Relaxed crystal structures

RbK(BF4)2 (R-3m), relaxed in r2SCAN:
{"group": "R-3m", "cell": {"a": 5.346, "c": 21.005}, "sites": [["Rb", "3a", 0, 0, 0], ["K", "3b", 0, 0, 0.5], ["B", "6c", 0, 0, 0.2391], ["F", "6c", 0, 0, 0.1723], ["F", "18h", 0.1425, 0.8575, 0.2617]]}

RbZnAlF6 (Imma), relaxed in r2SCAN:
{"group": "Imma", "cell": {"a": 7.056, "b": 7.127, "c": 10.021}, "sites": [["Zn", "4a", 0, 0, 0], ["Al", "4c", 0.25, 0.25, 0.25], ["Rb", "4e", 0, 0.25, 0.6204], ["F", "4e", 0, 0.25, 0.9138], ["F", "4e", 0, 0.25, 0.2919], ["F", "16j", 0.2159, 0.0711, 0.1267]]}

Rb2SnF6 (P-3m1), relaxed in r2SCAN:
{"group": "P-3m1", "cell": {"a": 6.045, "c": 4.782}, "sites": [["Sn", "1a", 0, 0, 0], ["Rb", "2d", "1/3", "2/3", 0.7001], ["F", "6i", 0.1578, 0.8422, 0.2268]]}

RbPt3AuSn4 (Cm), relaxed in r2SCAN:
{"group": "Im", "cell": {"a": 9.386, "b": 5.173, "c": 9.336, "beta": 91.17}, "sites": [["Rb", "2a", 0.5, 0, 0.5], ["Au", "2a", 0.3034, 0, 0.1703], ["Pt", "2a", 0.8343, 0, 0.3434], ["Pt", "2a", 0.6743, 0, 0.8396], ["Pt", "2a", 0.1636, 0, 0.687], ["Sn", "2a", 0.1157, 0, 0.3893], ["Sn", "2a", 0.6532, 0, 0.1221], ["Sn", "2a", 0.8825, 0, 0.6436], ["Sn", "2a", 0.3781, 0, 0.8844]]}

RbPt4Sn4 (I4/m), no spin, relaxed in r2SCAN:
{"group": "I4/m", "cell": {"a": 9.238, "c": 5.139}, "sites": [["Rb", "2b", 0, 0, 0.5], ["Pt", "8h", 0.3247, 0.1699, 0], ["Sn", "8h", 0.1177, 0.3736, 0]]}

RbZnScF6 (P4/nmm), relaxed in r2SCAN:
{"group": "P4/nmm", "origin": 2, "cell": {"a": 5.733, "c": 8.254}, "sites": [["Rb", "2a", 0.75, 0.25, 0], ["Sc", "2c", 0.25, 0.25, 0.2673], ["Zn", "2c", 0.25, 0.25, 0.7409], ["F", "2c", 0.25, 0.25, 0.0082], ["F", "2c", 0.25, 0.25, 0.5033], ["F", "8j", 0.4992, 0.4992, 0.2423]]}

RbZnScF6 (P42/mmc), no spin, relaxed in r2SCAN:
{"group": "P4_2/mmc", "cell": {"a": 5.752, "c": 8.198}, "sites": [["Rb", "2e", 0, 0, 0.25], ["Sc", "2c", 0, 0.5, 0], ["Zn", "2d", 0, 0.5, 0.5], ["F", "4i", 0, 0.5, 0.2479], ["F", "8q", 0.2417, 0.2433, 0]]}

RbCdScF6 (F-43m), relaxed in r2SCAN:
{"group": "F-43m", "cell": {"a": 8.487}, "sites": [["Sc", "4a", 0, 0, 0], ["Cd", "4b", 0.5, 0.5, 0.5], ["Rb", "4c", 0.25, 0.25, 0.25], ["F", "24f", 0.2378, 0, 0]]}

RbZnScF6 (Pmma), relaxed in r2SCAN:
{"group": "Pmma", "cell": {"a": 5.735, "b": 4.071, "c": 11.602}, "sites": [["Zn", "2e", 0.25, 0, 0.1307], ["Sc", "2e", 0.25, 0, 0.6221], ["Rb", "2f", 0.25, 0.5, 0.8819], ["F", "2f", 0.25, 0.5, 0.1262], ["F", "2f", 0.25, 0.5, 0.6257], ["F", "2a", 0, 0, 0], ["F", "2c", 0, 0, 0.5], ["F", "4i", 0.9891, 0, 0.2509]]}

RbZnScF6 (Imma), no spin, relaxed in r2SCAN:
{"group": "Imma", "cell": {"a": 7.625, "b": 7.304, "c": 10.703}, "sites": [["Zn", "4a", 0, 0, 0], ["Sc", "4c", 0.25, 0.25, 0.25], ["Rb", "4e", 0, 0.25, 0.6713], ["F", "4e", 0, 0.25, 0.9352], ["F", "4e", 0, 0.25, 0.3173], ["F", "16j", 0.1923, 0.0492, 0.13]]}
